Relaxed point defects in NbAu3 (I4/mmm)

Each is one defect in a periodic cell, named by the atoms that it adds and removes. Nearby atoms may have rearranged, and its site needn't be the most stable one. Unless it was free, the lattice is the bulk crystal's, which may come from another functional.

One Nb vacancy (Au36Nb11), relaxed in r2SCAN:
47
Lattice="4.3399 -4.3399 7.3875 -4.3399 4.3399 7.3875 -13.0198 0 0" pbc="T T T"
Au -10.874 -0.017 1.791
Au -2.146 0.017 1.791
Au -6.51 0 1.876
Nb -2.145 -2.141 3.645
Nb -10.875 2.141 3.645
Nb -6.535 -2.199 3.743
Nb 2.17 -2.17 3.694
Au -8.679 0.001 3.702
Au -4.34 -0.001 3.702
Au 0 0 3.669
Nb -6.485 2.199 3.743
Nb -2.17 2.17 3.694
Au -4.313 -2.173 5.529
Au -0.01 -2.179 5.519
Au -10.846 0.014 5.529
Au -6.51 0 5.54
Au -2.174 -0.014 5.529
Au -13.009 2.179 5.519
Au -8.707 2.173 5.529
Au -8.69 -2.209 5.608
Au -4.329 2.209 5.608
Nb 0.013 -4.337 7.387
Au -6.461 -2.15 7.387
Au -2.157 -2.188 7.387
Au 2.116 -2.115 7.387
Nb -8.68 -0.019 7.387
Nb -4.34 0.019 7.387
Nb 0 0 7.387
Au -2.116 2.115 7.387
Au -10.863 2.188 7.387
Au -6.559 2.15 7.387
Nb -13.033 4.337 7.387
Au -8.69 -2.209 9.167
Au -4.313 -2.173 9.246
Au -10.846 0.014 9.246
Au -6.51 0 9.235
Au -2.174 -0.014 9.246
Au -8.707 2.173 9.246
Au -4.329 2.209 9.167
Au -0.01 -2.179 9.256
Au -13.009 2.179 9.256
Au -8.679 0.001 11.073
Au -4.34 -0.001 11.073
Au 0 0 11.106
Au -6.51 0 12.899
Au -10.874 -0.017 12.983
Au -2.146 0.017 12.983

One Au vacancy (Au35Nb12), relaxed in r2SCAN:
47
Lattice="4.3399 -4.3399 7.3875 -4.3399 4.3399 7.3875 -13.0198 0 0" pbc="T T T"
Nb -8.685 0 0.005
Nb -4.335 0 0.005
Au -6.51 0 1.845
Au -10.992 -0.011 1.968
Au -2.028 0.011 1.968
Au -8.726 -0.001 3.694
Au -4.293 0.001 3.694
Au 0.01 -2.043 5.424
Au -10.992 -0.011 5.42
Au -2.028 0.011 5.42
Au -13.03 2.043 5.424
Au -6.51 0 5.542
Au -8.667 -2.154 5.561
Au -4.368 -2.157 5.551
Au -8.652 2.157 5.551
Au -4.352 2.154 5.561
Au -2.152 -2.144 7.33
Au -10.867 2.144 7.33
Au -6.527 -2.195 7.445
Au 2.17 -2.17 7.387
Nb -8.685 0 7.383
Nb -4.335 0 7.383
Nb 0 0 7.39
Au -6.492 2.195 7.445
Au -2.17 2.17 7.387
Au -4.312 -2.183 9.224
Au -0.013 -2.186 9.214
Au -10.828 0.009 9.217
Au -6.51 0 9.211
Au -2.192 -0.009 9.217
Au -13.007 2.186 9.214
Au -8.708 2.183 9.224
Au -8.69 -2.297 9.351
Au -4.33 2.297 9.351
Nb -2.158 -2.163 11.081
Nb -6.467 -2.13 11.081
Nb 2.12 -2.124 11.081
Au -8.666 -0.033 11.081
Au -4.353 0.033 11.081
Au 0 0 11.081
Nb -15.139 2.124 11.081
Nb -6.553 2.13 11.081
Nb -10.862 2.163 11.081
Au -10.828 0.009 12.945
Au -2.192 -0.009 12.945
Au -6.51 0 12.952
Nb 0 0 14.772
